Relaxed surfaces of W2C (P-31m)

Miller indices refer to the conventional cell with roughly a = 5.3 Å, c = 4.8 Å. A slab's termination, or an adsorbate's site, needn't be the most stable one. Unless it was free, the lattice is the bulk crystal's, which may come from another functional.

A (11-21) slab with W2 beyond the crystal's formula (14 C and 30 W atoms), relaxed in r2SCAN:
44
Lattice="7.0584 0 0 1.2535 6.9462 0 0 0 24.2778" pbc="T T F"
C 6.749 3.648 7.307
C 4.789 5.994 7.307
W 6.388 1.638 7.589
W 4.584 3.831 7.592
W 2.747 5.996 7.589
W 3.757 1.113 7.811
W 1.763 3.499 7.811
W 6.781 5.667 7.815
C 8.295 6.932 8.612
W 6.533 3.511 9.623
W 4.615 5.806 9.623
W 1.403 1.172 9.673
C 3.514 0.976 9.818
C 1.585 3.285 9.818
W 5.613 0.698 10.021
W 1.683 5.399 10.021
W 3.691 3.084 10.106
C 5.139 4.295 10.981
W 3.369 0.863 11.938
W 1.448 3.162 11.938
W 6.546 5.47 12.012
C 5.467 0.631 12.139
C 1.592 5.268 12.139
W 0.513 0.429 12.265
W 5.61 2.736 12.34
W 3.689 5.035 12.34
C 1.919 1.604 13.297
W 3.368 2.814 14.172
W 5.375 0.499 14.257
W 1.446 5.201 14.257
C 5.474 2.614 14.459
C 3.544 4.922 14.459
W 5.656 4.726 14.605
W 2.443 0.093 14.654
W 0.525 2.388 14.654
C 7.075 5.912 15.666
W 0.277 0.231 16.462
W 5.295 2.399 16.467
W 3.302 4.785 16.467
W 2.474 2.068 16.686
W 7.728 4.261 16.688
W 5.565 6.849 16.688
C 7.368 2.251 16.971
C 3.523 6.851 16.971

A (11-21) slab (30 C and 60 W atoms), relaxed in r2SCAN:
90
Lattice="7.0584 0 0 -2.507 13.8923 0 0 0 26.1845" pbc="T T F"
C -2.504 13.89 7.597
C 0.351 3.644 8.275
C 2.327 5.96 8.258
C -0.884 10.513 8.255
C 1.052 12.89 8.275
W 1.978 7.967 8.541
W -1.087 12.675 8.452
W 3.217 1.031 8.597
W 5.356 3.636 8.552
W 0.17 5.781 8.552
W 4.128 10.493 8.574
W 0.58 1.568 8.68
W 3.13 13.025 8.686
W 2.356 3.943 8.773
W 4.394 6.101 8.764
W -0.653 8.468 8.768
W 1.113 10.854 8.759
C 3.859 2.695 9.593
C 2.604 9.606 9.604
W 5.276 1.479 10.647
W 0.179 3.79 10.582
W 2.099 6.101 10.579
W 4.032 8.436 10.627
W -1.055 10.741 10.568
W 0.859 13.022 10.574
C 0.318 1.681 10.762
C 4.208 6.327 10.772
C -0.922 8.625 10.773
C 2.957 13.273 10.767
W 2.412 1.964 10.987
W 4.299 4.216 10.982
W 1.174 8.912 10.979
W 3.043 11.162 10.985
W -1.994 13.464 11.021
W -0.746 6.518 11.061
C 0.704 5.309 11.934
C -0.548 12.253 11.927
W 0.173 1.785 12.899
W 4.061 6.45 12.895
W -1.068 8.744 12.893
W 2.838 13.403 12.9
W 2.097 4.137 12.969
W 0.859 11.09 12.962
C 2.271 2.032 13.095
C 4.203 4.344 13.096
C 1.03 8.979 13.089
C 2.962 11.291 13.09
W 4.374 2.233 13.222
W 3.136 9.186 13.215
W -0.758 4.579 13.291
W 1.172 6.873 13.29
W -1.998 11.537 13.285
W -0.112 13.812 13.285
C 5.781 1.07 14.258
C 4.528 8.014 14.25
W -1.08 6.805 15.123
W 2.19 2.161 15.199
W 4.059 4.411 15.205
W 0.934 9.107 15.202
W 2.821 11.359 15.197
W -2.338 13.751 15.164
C 2.276 0.05 15.417
C 6.155 4.698 15.411
C 1.024 6.996 15.413
C 4.915 11.642 15.422
W -0.043 11.844 15.538
W 4.374 0.3 15.61
W 6.288 2.582 15.617
W 1.201 4.886 15.557
W 3.133 7.221 15.606
W 5.054 9.533 15.603
C 2.629 3.717 16.58
C 1.374 10.628 16.591
W 4.12 2.469 17.426
W 5.886 4.855 17.416
W 0.839 7.222 17.421
W 2.877 9.38 17.412
W 2.103 0.298 17.498
W 4.653 11.755 17.505
W 1.105 2.83 17.61
W 3.254 5.355 17.644
W 5.063 7.542 17.633
W -0.123 9.686 17.632
W 2.015 12.292 17.588
W 6.32 0.648 17.732
C 4.181 0.433 17.91
C 6.117 2.81 17.929
C 2.906 7.363 17.927
C 4.881 9.679 17.91
C -1.828 13.325 18.588

A (11-21) slab with W4 beyond the crystal's formula (28 C and 60 W atoms), relaxed in r2SCAN:
88
Lattice="9.0524 0 0 0 10.8322 0 0 0 26.1845" pbc="T T F"
C 0 10.772 7.607
C 3.033 2.057 8.296
C 6.019 2.057 8.296
C 1.588 7.541 8.382
C 7.465 7.541 8.382
W 0 8.961 8.508
W 1.694 3.622 8.555
W 4.526 3.591 8.572
W 7.359 3.622 8.555
W 1.556 0.613 8.69
W 7.496 0.613 8.69
W 3.113 9.032 8.655
W 5.939 9.032 8.655
W 4.526 0.684 8.797
W 2.952 5.952 8.79
W 6.1 5.952 8.79
W 0 6.148 8.817
C 0 4.16 9.566
W 0 2.275 10.609
W 3.02 2.29 10.606
W 6.032 2.29 10.606
W 4.526 7.78 10.59
W 1.476 7.661 10.654
W 7.576 7.661 10.654
C 1.516 0.801 10.757
C 7.536 0.801 10.757
C 3.031 6.224 10.78
C 6.021 6.224 10.78
W 3.056 10.196 10.932
W 5.996 10.196 10.932
W 1.462 4.784 10.984
W 4.526 4.751 11.044
W 7.591 4.784 10.984
W 0 10.14 10.971
C 4.526 2.871 11.967
C 0 8.336 11.993
W 1.512 1.007 12.879
W 7.54 1.007 12.879
W 0 6.45 12.919
W 3.006 6.458 12.886
W 6.046 6.458 12.886
W 4.526 1.015 12.981
C 1.511 4.972 13.092
C 7.541 4.972 13.092
C 3.037 10.388 13.092
C 6.016 10.388 13.092
W 4.526 8.93 13.203
W 0 3.494 13.266
W 3.006 3.486 13.298
W 6.046 3.486 13.298
W 1.512 8.937 13.305
W 7.54 8.937 13.305
C 0 1.608 14.192
C 4.526 7.073 14.218
W 4.526 5.193 15.14
W 1.462 5.16 15.201
W 7.591 5.16 15.201
W 0 10.637 15.213
W 3.056 10.581 15.253
W 5.996 10.581 15.253
C 3.031 3.72 15.404
C 6.021 3.72 15.404
C 1.516 9.144 15.428
C 7.536 9.144 15.428
W 1.476 2.283 15.53
W 7.576 2.283 15.53
W 4.526 2.165 15.594
W 0 7.669 15.575
W 3.02 7.654 15.578
W 6.032 7.654 15.578
C 0 5.784 16.618
W 0 3.796 17.368
W 2.952 3.992 17.395
W 6.1 3.992 17.395
W 4.526 9.26 17.388
W 3.113 0.912 17.53
W 5.939 0.912 17.53
W 1.556 9.331 17.494
W 7.496 9.331 17.494
W 1.694 6.322 17.63
W 7.359 6.322 17.63
W 4.526 6.354 17.612
W 0 0.983 17.676
C 1.588 2.403 17.803
C 7.465 2.403 17.803
C 3.033 7.888 17.889
C 6.019 7.888 17.889
C 0 10.005 18.578

A (11-21) slab with W8 beyond the crystal's formula (26 C and 60 W atoms), relaxed in r2SCAN:
86
Lattice="7.0584 0 0 -2.507 13.8923 0 0 0 24.2778" pbc="T T F"
C 3.56 1.012 7.332
C 4.176 10.217 7.336
C 5.502 3.437 7.404
C 2.15 7.895 7.414
W 1.519 0.978 7.591
W 3.37 3.19 7.637
W 1.998 10.032 7.628
W 3.863 12.24 7.58
W 5.269 5.511 7.695
W 0.063 7.737 7.678
W 5.554 1.333 7.841
W 0.523 3.47 7.831
W 2.465 5.858 7.846
W 4.23 8.198 7.847
W -0.815 10.381 7.81
W 1.256 12.81 7.796
C 7.053 0.014 8.585
W 3.371 1.133 9.636
W 0.141 5.788 9.643
W 4.01 10.394 9.646
W -1.098 12.707 9.644
W 5.327 3.393 9.687
W 2.144 8.07 9.71
C 0.366 3.659 9.83
C 2.291 5.961 9.843
C -0.935 10.576 9.811
C 1.013 12.901 9.801
W 0.466 1.535 10.021
W 4.399 6.225 9.993
W -0.793 8.455 9.986
W 1.171 10.791 10.04
W 3.115 13.19 10.005
W 2.461 3.863 10.083
C 3.874 2.659 11.016
C 2.602 9.631 11.031
W 0.157 3.778 11.935
W 2.106 6.124 11.941
W -1.104 10.723 11.923
W 0.875 13.064 11.923
W 5.32 1.463 11.985
W 4.04 8.413 12.01
C 4.212 6.319 12.126
C -0.925 8.625 12.129
C 2.969 13.261 12.149
C 0.34 1.674 12.152
W 2.445 1.87 12.336
W 4.394 4.216 12.342
W -0.768 6.531 12.293
W -1.996 13.473 12.268
W 1.169 8.822 12.355
W 3.149 11.163 12.354
C -0.557 12.255 13.247
C 0.677 5.335 13.262
W 2.09 4.131 14.194
W 0.873 11.095 14.237
W 0.153 1.769 14.285
W 4.086 6.459 14.257
W -1.071 8.696 14.273
W 2.837 13.431 14.292
C 2.26 2.033 14.434
C 4.185 4.335 14.448
C 1.031 8.985 14.476
C 2.98 11.31 14.467
W 4.41 2.205 14.635
W -0.775 4.6 14.591
W 1.18 6.861 14.642
W 3.142 9.179 14.634
W -1.965 11.492 14.632
W -0.099 13.816 14.568
C 4.557 7.98 15.693
W 2.086 2.135 16.432
W 4.028 4.524 16.447
W -1.003 6.661 16.436
W -2.186 13.688 16.431
W 0.788 9.076 16.482
W 2.859 11.505 16.468
W 4.488 0.256 16.599
W 6.341 2.483 16.583
W 1.182 4.804 16.64
W 0.046 11.854 16.65
W 3.032 7.016 16.687
W 5.24 9.646 16.698
C 2.402 0.099 16.864
C 6.108 4.557 16.874
C 0.992 6.982 16.946
C 4.927 11.669 16.942

A (11-21) slab with C beyond the crystal's formula (16 C and 30 W atoms), relaxed in r2SCAN:
46
Lattice="7.0584 0 0 1.2535 6.9462 0 0 0 26.1845" pbc="T T F"
C 0.013 0.011 7.597
C 3.58 1 8.275
C 1.62 3.346 8.275
W 1.45 1.212 8.462
W 6.614 3.397 8.578
W 4.517 5.906 8.578
W 5.658 0.891 8.682
W 1.882 5.41 8.682
W 3.633 3.036 8.76
C 5.105 4.266 9.645
W 3.376 0.87 10.577
W 1.455 3.168 10.577
W 6.536 5.462 10.646
C 5.471 0.615 10.759
C 1.576 5.275 10.759
W 0.519 0.433 11.02
W 5.558 2.724 10.997
W 3.668 4.986 10.997
C 1.963 1.641 11.925
W 5.336 0.489 12.9
W 1.428 5.164 12.9
W 3.358 2.806 12.958
C 5.465 2.599 13.092
C 3.528 4.917 13.092
W 5.636 4.71 13.226
W 2.404 0.081 13.284
W 0.507 2.352 13.284
C 7.03 5.875 14.259
W 0.163 0.136 15.164
W 5.326 2.53 15.188
W 3.435 4.792 15.188
C 7.417 2.241 15.426
C 3.522 6.901 15.426
W 2.457 2.053 15.539
W 7.538 4.348 15.607
W 5.617 6.646 15.607
C 3.889 3.25 16.539
W 5.36 4.48 17.424
W 7.111 2.106 17.503
W 3.336 6.624 17.503
W 4.476 1.61 17.606
W 2.379 4.119 17.606
W 7.543 6.304 17.723
C 7.374 4.17 17.909
C 5.413 6.516 17.909
C 0.668 0.559 18.588

A (11-21) slab (30 C and 60 W atoms), relaxed in r2SCAN:
90
Lattice="7.0584 0 0 -2.507 13.8923 0 0 0 28.4734" pbc="T T F"
C 6.896 0.125 8.448
C 3.466 0.953 9.446
C 5.466 3.285 9.383
C 2.289 7.924 9.405
C 4.231 10.308 9.461
W 1.356 0.846 9.553
W 3.964 12.397 9.562
W 3.305 3.073 9.682
W 5.119 5.294 9.669
W 0.253 7.911 9.679
W 2.095 10.106 9.706
W 5.543 1.231 9.767
W 0.51 3.445 9.92
W 2.508 5.836 9.894
W 4.278 8.254 9.917
W -0.738 10.397 9.921
W 1.245 12.773 9.951
C 5.789 6.96 10.676
C 7.004 0.041 10.879
W 5.263 3.453 11.694
W 0.15 5.772 11.748
W 2.108 8.079 11.712
W 3.383 1.133 11.751
W 4.063 10.35 11.763
W -1.122 12.723 11.756
C 0.316 3.667 11.923
C 2.259 5.961 11.902
C -0.897 10.61 11.922
C 0.992 12.915 11.942
W 0.453 1.571 12.142
W 4.365 6.256 12.104
W -0.833 8.489 12.11
W 3.077 13.184 12.148
W 2.438 3.85 12.171
W 1.206 10.804 12.19
C 3.88 2.658 13.08
C 2.635 9.595 13.08
W 0.182 3.8 14.032
W 2.117 6.082 14.024
W -1.065 10.732 14.037
W 0.833 13.051 14.043
W 5.29 1.467 14.094
W 4.057 8.418 14.087
C 4.218 6.302 14.22
C -0.898 8.626 14.22
C 0.334 1.691 14.254
C 2.942 13.26 14.253
W 2.434 1.911 14.449
W 4.37 4.194 14.442
W -0.739 6.527 14.38
W 1.211 8.835 14.43
W 3.109 11.154 14.437
W -2.013 13.468 14.387
C 0.671 5.336 15.394
C -0.591 12.291 15.393
W 2.113 4.143 16.302
W 4.098 6.423 16.331
W -1.032 8.702 16.326
W 0.839 11.082 16.283
W 0.186 1.738 16.37
W 2.878 13.397 16.363
C 1.053 8.971 16.532
C 2.292 2.033 16.571
C 4.235 4.327 16.55
C 2.941 11.276 16.551
W 4.402 2.222 16.726
W 1.168 6.861 16.723
W 3.166 9.163 16.718
W -2.018 11.536 16.71
W -0.712 4.54 16.78
W -0.064 13.807 16.762
C 4.605 7.953 17.595
C 5.821 1.034 17.797
W 0.799 9.113 18.522
W 2.043 2.157 18.58
W 4.041 4.549 18.553
W 2.782 11.489 18.552
W -2.233 13.632 18.557
W -0.992 6.763 18.707
W 4.298 0.083 18.795
W 6.491 2.7 18.805
W 1.246 4.921 18.791
W -0.051 11.78 18.767
W 3.195 7.148 18.92
W 5.138 9.489 18.911
C 1.085 7.041 19.027
C 4.871 11.578 19.013
C 2.262 0.07 19.068
C 6.143 4.709 19.091
C 4.714 7.868 20.026

A (11-21) slab with C2 beyond the crystal's formula (32 C and 60 W atoms), relaxed in r2SCAN:
92
Lattice="7.0584 0 0 2.507 13.8923 0 0 0 28.4734" pbc="T T F"
C 9.482 13.824 8.463
C 3.175 2.638 8.752
C 4.811 6.03 9.401
C 8.01 10.611 9.384
C 6.732 3.618 9.466
C 6 12.914 9.454
W 6.486 1.492 9.586
W 4.624 3.86 9.607
W 3.889 13.016 9.584
W 2.768 6.055 9.713
W 7.666 8.605 9.667
W 5.857 10.82 9.688
W 1.762 3.526 9.834
W 8.083 12.659 9.794
W 3.754 1.107 9.856
W 6.804 5.686 9.909
W 5.043 8.093 9.903
W 3.046 10.449 9.917
C 8.294 6.957 10.726
C 9.525 13.859 10.901
W 4.644 5.821 11.707
W 7.784 10.45 11.697
W 1.413 1.181 11.773
W 6.588 3.555 11.756
W 2.666 8.127 11.757
W 5.918 12.779 11.754
C 3.512 0.987 11.938
C 1.62 3.285 11.91
C 4.77 7.938 11.911
C 2.839 10.23 11.92
W 3.725 3.096 12.125
W 1.694 5.4 12.12
W 6.874 7.645 12.114
W 5.593 0.723 12.166
W 4.956 10.046 12.176
W 2.948 12.321 12.151
C 5.15 4.298 13.072
C 6.397 11.241 13.08
W 1.455 3.144 14.035
W 4.628 7.814 14.034
W 2.688 10.089 14.034
W 3.338 0.866 14.055
W 6.572 5.475 14.082
W 7.794 12.427 14.099
C 1.615 5.26 14.213
C 6.728 7.589 14.22
C 5.444 0.638 14.261
C 2.837 12.202 14.253
W 0.487 0.424 14.391
W 5.603 2.755 14.438
W 3.72 5.032 14.418
W 1.771 7.364 14.374
W 6.877 9.702 14.439
W 4.937 11.977 14.439
C 1.908 1.601 15.401
C 3.169 8.55 15.394
W 3.333 2.803 16.349
W 1.465 5.176 16.308
W 6.618 7.47 16.323
W 4.61 9.745 16.298
W 5.364 0.498 16.353
W 2.691 12.146 16.359
C 3.546 4.911 16.536
C 5.438 2.614 16.564
C 6.726 9.561 16.553
C 4.796 11.853 16.563
W 0.471 2.343 16.717
W 5.646 4.718 16.701
W 3.647 7.012 16.719
W 6.899 11.664 16.717
W 2.414 0.077 16.766
W 1.781 9.341 16.777
C 7.099 5.932 17.573
C 8.329 12.834 17.748
W 0.254 0.213 18.564
W 5.296 2.372 18.639
W 3.304 4.792 18.617
W 6.52 9.342 18.556
W 4.522 11.698 18.57
W 1.483 7.132 18.679
W 3.709 8.971 18.785
W 8.958 11.186 18.806
W 6.797 13.736 18.761
W 2.435 2.039 18.867
W 7.631 4.407 18.887
W 5.676 6.775 18.889
C 7.385 2.28 19.008
C 3.565 6.877 19.02
C 8.614 9.18 19.09
C 4.754 13.761 19.073
C 3.884 3.261 19.721
C 7.141 5.967 20.01

A (11-21) slab with C beyond the crystal's formula (30 C and 58 W atoms), relaxed in r2SCAN:
88
Lattice="7.0584 0 0 -2.507 13.8923 0 0 0 26.1845" pbc="T T F"
C 4.566 13.754 7.624
C 0.343 3.639 8.284
C 2.319 5.964 8.283
C 1.004 12.862 8.297
C -0.9 10.543 8.465
W -1.072 12.635 8.498
W 3.197 1.037 8.618
W 5.347 3.613 8.551
W 0.156 5.777 8.562
W 1.976 7.993 8.584
W 0.545 1.557 8.678
W 3.003 13.297 8.737
W 2.348 3.937 8.779
W 4.394 6.083 8.78
W -0.649 8.521 8.78
W 1.148 10.852 8.859
C 2.755 9.662 9.465
C 3.85 2.691 9.607
W 5.288 1.489 10.629
W 0.168 3.782 10.584
W 2.101 6.09 10.594
W 4.011 8.447 10.629
W -1.038 10.723 10.632
W 0.859 13.005 10.634
C 0.329 1.672 10.741
C 4.217 6.324 10.783
C -0.941 8.63 10.781
C 2.962 13.265 10.791
W 3.106 11.141 10.907
W 2.41 1.932 11.008
W 4.288 4.21 10.988
W -0.744 6.527 11.045
W 1.172 8.885 10.966
W -1.992 13.448 11.005
C 0.699 5.309 11.945
C -0.567 12.264 11.967
W 0.173 1.782 12.883
W 4.043 6.447 12.892
W -1.063 8.773 12.9
W 0.878 11.07 12.913
W 2.814 13.399 12.888
W 2.093 4.135 12.997
C 2.976 11.286 13.029
C 4.189 4.348 13.106
C 1.044 8.975 13.078
C 2.257 2.037 13.155
W 3.14 9.188 13.187
W 4.355 2.253 13.271
W -0.763 4.549 13.284
W 1.189 6.876 13.293
W -1.998 11.541 13.301
W -0.089 13.816 13.296
C 5.8 1.059 14.218
C 4.534 8.014 14.239
W -1.082 6.796 15.14
W 4.061 4.438 15.219
W 0.945 9.113 15.196
W 2.823 11.391 15.177
W -2.341 13.768 15.18
W 2.127 2.182 15.277
C 2.27 0.058 15.393
C 6.173 4.693 15.403
C 1.016 6.999 15.402
C 4.904 11.651 15.444
W 4.374 0.318 15.55
W 6.27 2.6 15.552
W 1.222 4.876 15.556
W 3.132 7.233 15.59
W 5.065 9.541 15.6
W -0.055 11.833 15.556
C 1.383 10.631 16.578
C 2.478 3.661 16.72
W 4.084 2.471 17.326
W 2.229 0.026 17.448
W 5.882 4.802 17.405
W 0.838 7.24 17.405
W 2.885 9.386 17.406
W 4.687 11.766 17.506
W 3.257 5.33 17.6
W 5.077 7.546 17.622
W -0.115 9.71 17.634
W 2.036 12.286 17.566
W 6.305 0.688 17.687
C 6.133 2.779 17.719
C 4.229 0.461 17.887
C 2.914 7.359 17.902
C 4.89 9.683 17.901
C -1.841 13.461 18.561

A (11-21) slab with W6 beyond the crystal's formula (12 C and 30 W atoms), relaxed in r2SCAN:
42
Lattice="7.0584 0 0 1.2535 6.9462 0 0 0 24.2778" pbc="T T F"
C 6.695 3.553 7.415
C 4.685 5.957 7.415
W 6.501 1.468 7.688
W 4.559 3.81 7.653
W 2.599 6.137 7.688
W 3.746 1.06 7.835
W 1.708 3.498 7.835
W 6.766 5.654 7.872
W 1.395 1.166 9.605
W 6.559 3.553 9.702
W 4.661 5.824 9.702
C 3.554 0.992 9.825
C 1.608 3.321 9.825
W 5.668 0.739 9.986
W 3.702 3.094 10.043
W 1.734 5.446 9.986
C 5.104 4.265 11.053
W 3.373 0.81 11.922
W 1.396 3.175 11.922
W 6.566 5.487 11.992
C 5.472 0.625 12.139
C 1.586 5.274 12.139
W 0.493 0.412 12.286
W 5.662 2.724 12.356
W 3.686 5.089 12.356
C 1.955 1.633 13.225
W 3.356 2.805 14.235
W 5.325 0.452 14.291
W 1.391 5.16 14.291
C 5.451 2.577 14.453
C 3.504 4.906 14.453
W 2.397 0.075 14.576
W 0.499 2.346 14.576
W 5.663 4.733 14.673
W 0.292 0.244 16.406
W 5.35 2.401 16.443
W 3.313 4.839 16.443
W 2.499 2.089 16.625
W 7.616 4.431 16.59
W 5.713 6.708 16.59
C 7.422 2.346 16.863
C 3.627 6.887 16.863

A (11-21) slab with C4 beyond the crystal's formula (34 C and 60 W atoms), relaxed in r2SCAN:
94
Lattice="7.0584 0 0 -2.507 13.8923 0 0 0 28.4734" pbc="T T F"
C 7.015 0.026 8.455
C 1.959 4.264 8.742
C 0.666 11.245 8.757
C 5.523 3.274 9.406
C 2.303 7.888 9.423
C 3.523 0.937 9.455
C 4.239 10.264 9.46
W 1.392 0.818 9.594
W 3.402 3.034 9.599
W 2.131 10.032 9.612
W 3.991 12.374 9.599
W 5.205 5.314 9.718
W 0.242 7.835 9.721
W 5.609 1.205 9.783
W 0.562 3.399 9.834
W 2.574 5.813 9.817
W -0.733 10.339 9.832
W 4.311 8.207 9.912
W 1.287 12.76 9.861
C 5.788 6.958 10.781
C 7.031 0.02 10.913
W 3.428 1.106 11.741
W 5.306 3.41 11.698
W 2.142 8.048 11.72
W 0.163 5.75 11.781
W 4.088 10.325 11.758
W -1.084 12.706 11.771
C 0.343 3.661 11.917
C 2.262 5.942 11.895
C -0.882 10.606 11.907
C 1.01 12.897 11.934
W 2.456 3.839 12.135
W 4.357 6.235 12.139
W -0.801 8.495 12.137
W 1.222 10.792 12.126
W 0.448 1.568 12.157
W 3.09 13.172 12.163
C 3.896 2.645 13.069
C 2.648 9.586 13.072
W 0.211 3.806 14.048
W 2.105 6.067 14.037
W -1.056 10.746 14.043
W 5.296 1.467 14.086
W 4.058 8.414 14.087
W 0.832 13.025 14.055
C 0.343 1.692 14.245
C 4.208 6.301 14.228
C -0.896 8.634 14.224
C 2.94 13.252 14.25
W 2.446 1.926 14.436
W 4.34 4.187 14.426
W -0.744 6.527 14.388
W 1.212 8.861 14.418
W 3.1 11.14 14.431
W -2.014 13.472 14.386
C 0.655 5.349 15.405
C -0.603 12.3 15.402
W 0.194 1.759 16.334
W 2.095 4.155 16.338
W 4.103 6.426 16.316
W -1.045 8.714 16.31
W 0.822 11.094 16.348
W 2.845 13.391 16.337
C 1.034 8.989 16.54
C 2.29 2.051 16.578
C 4.208 4.333 16.556
C 2.926 11.28 16.566
W 4.388 2.244 16.692
W 1.124 6.888 16.732
W 3.129 9.18 16.702
W -2.044 11.561 16.715
W -0.755 4.584 16.776
W -0.098 13.838 16.754
C 4.579 7.974 17.56
C 5.821 1.036 17.693
W 3.989 4.594 18.64
W 0.757 9.126 18.613
W 2.778 11.547 18.641
W -2.267 13.679 18.561
W 1.977 2.181 18.656
W -1.057 6.789 18.691
W 4.309 0.158 18.752
W 6.405 2.68 18.755
W 1.149 4.96 18.875
W 3.16 7.176 18.88
W 5.111 9.512 18.875
W -0.087 11.854 18.861
C 1.028 7.057 19.018
C 4.864 11.622 19.014
C 2.248 0.105 19.051
C 6.087 4.72 19.068
C 2.592 3.729 19.731
C 1.379 10.641 19.717
C 4.594 7.967 20.019

A (11-21) slab with C beyond the crystal's formula (32 C and 62 W atoms), relaxed in r2SCAN:
94
Lattice="7.0584 0 0 -2.507 13.8923 0 0 0 28.0912" pbc="T T F"
W -0.888 12.547 7.842
C 0.581 11.296 8.391
C 1.977 4.236 8.533
C 2.253 7.91 9.228
C 5.532 3.28 9.251
C 4.153 10.209 9.329
W 1.541 0.684 9.376
C 3.607 1.006 9.355
W 3.408 3.085 9.411
W 2.045 10.088 9.383
W 4.127 12.284 9.368
W 5.199 5.32 9.543
W 0.207 7.834 9.517
W 0.539 3.434 9.637
W 2.531 5.823 9.626
W 5.622 1.24 9.734
W 4.251 8.2 9.737
W -0.806 10.345 9.68
W 1.284 12.821 9.676
C 5.765 6.963 10.594
C -2.474 13.886 10.6
W 5.324 3.412 11.54
W 2.097 8.066 11.527
W 3.413 1.107 11.573
W 0.157 5.76 11.587
W 4.042 10.369 11.574
W -1.077 12.716 11.618
C 0.36 3.658 11.713
C 2.249 5.95 11.701
C -0.918 10.605 11.73
C 1.035 12.909 11.735
W 0.447 1.546 11.942
W 2.466 3.838 11.923
W 4.33 6.251 11.949
W 1.192 10.805 11.922
W -0.839 8.488 11.959
W 3.14 13.175 11.955
C 3.896 2.66 12.899
C 2.605 9.597 12.885
W 0.2 3.796 13.839
W 2.089 6.075 13.835
W 5.319 1.476 13.888
W 4.011 8.419 13.906
W -1.048 10.732 13.854
W 0.88 13.024 13.857
C 0.367 1.685 14.035
C 2.987 13.261 14.033
C 4.184 6.309 14.057
C -0.942 8.625 14.059
W -0.768 6.518 14.203
W 1.164 8.862 14.235
W 3.093 11.155 14.237
W -1.967 13.467 14.185
W 2.463 1.918 14.256
W 4.351 4.198 14.252
C 0.656 5.334 15.192
C -0.56 12.289 15.206
W 0.221 1.743 16.142
W 4.104 6.447 16.149
W -1.096 8.711 16.136
W 2.883 13.398 16.132
W 2.085 4.155 16.168
W 0.852 11.081 16.169
C 2.302 2.044 16.391
C 4.191 4.335 16.378
C 1.01 8.977 16.357
C 2.962 11.281 16.361
W 4.394 2.233 16.504
W 1.138 6.887 16.518
W 3.121 9.17 16.473
W -1.998 11.517 16.517
W -0.773 4.582 16.551
W -0.053 13.82 16.564
C 5.845 1.03 17.497
C 4.518 8 17.491
W -1.071 6.754 18.358
W 0.76 9.065 18.416
W 2.85 11.542 18.411
W -2.206 13.686 18.354
W 2.02 2.171 18.466
W 6.41 2.673 18.548
W 4.012 4.559 18.454
W 4.345 0.159 18.574
W 1.144 4.908 18.681
C 0.944 6.988 18.737
W 3.011 7.309 18.715
W 4.976 9.602 18.724
W -0.001 11.798 18.708
C 6.078 4.714 18.841
C 4.949 11.677 18.762
C 2.299 0.084 18.863
C 2.575 3.758 19.558
C 1.463 10.59 19.7
W 2.933 9.339 20.249

A (11-21) slab with C3 beyond the crystal's formula (32 C and 58 W atoms), relaxed in r2SCAN:
90
Lattice="7.0584 0 0 -2.507 13.8923 0 0 0 26.1845" pbc="T T F"
C -1.203 6.949 7.597
C -2.409 13.879 7.646
C 0.403 3.623 8.291
C 2.336 5.95 8.304
C -0.882 10.577 8.31
C 1.054 12.893 8.433
W 0.199 5.728 8.455
W -1.009 12.686 8.508
W 5.352 3.568 8.64
W 2.021 7.978 8.599
W 4.107 10.518 8.62
W 4.421 6.074 8.678
W -0.622 8.5 8.696
W 3.103 13.008 8.698
W 0.357 1.599 8.76
W 1.134 10.826 8.804
W 2.405 3.922 8.852
C 3.831 2.509 9.469
C 2.609 9.613 9.668
W 5.274 1.459 10.612
W 0.218 3.79 10.62
W 2.14 6.059 10.594
W -1.024 10.717 10.616
W 0.878 13.022 10.621
W 4.034 8.416 10.659
C 0.341 1.671 10.81
C 4.237 6.316 10.758
C -0.926 8.616 10.771
C 2.971 13.273 10.755
W 2.463 1.884 10.908
W 4.342 4.202 10.968
W -0.72 6.52 10.991
W 1.169 8.914 11.019
W 3.079 11.175 11.01
W -1.97 13.462 11
C 0.706 5.328 11.949
C -0.547 12.262 11.956
W 0.157 1.813 12.891
W 2.112 4.125 12.942
W 4.06 6.451 12.889
W -1.073 8.749 12.909
W 2.822 13.391 12.907
C 2.266 2.029 13.028
W 0.871 11.09 12.959
C 4.207 4.342 13.068
C 1.026 8.98 13.116
W 4.362 2.233 13.226
W 3.121 9.198 13.242
C 2.966 11.293 13.157
W -0.752 4.574 13.275
W 1.173 6.872 13.295
W -1.983 11.51 13.293
W -0.096 13.824 13.278
C 5.779 1.061 14.228
C 4.527 7.995 14.235
W 2.154 2.148 15.175
W 4.064 4.408 15.165
W -1.106 6.802 15.193
W 0.891 9.121 15.217
W -2.362 13.753 15.184
W 2.77 11.439 15.276
C 2.262 0.05 15.429
C 6.159 4.706 15.414
C 0.995 7.007 15.426
C 4.892 11.651 15.374
W 1.199 4.907 15.526
W 4.355 0.301 15.563
W 6.257 2.606 15.569
W 3.092 7.264 15.591
W 5.015 9.533 15.564
W -0.041 11.864 15.572
C 2.624 3.71 16.516
C 1.402 10.813 16.715
W 2.828 9.401 17.332
W 4.099 2.497 17.381
W 4.876 11.724 17.424
W 2.13 0.315 17.487
W 5.855 4.823 17.489
W 0.812 7.249 17.506
W -0.12 9.755 17.544
W 1.126 2.804 17.565
W 3.212 5.345 17.586
W 6.242 0.637 17.676
W 5.034 7.595 17.729
C 4.179 0.43 17.752
C 6.114 2.746 17.875
C 2.897 7.372 17.881
C 4.83 9.7 17.893
C -1.924 13.336 18.538
C -0.622 6.374 18.588
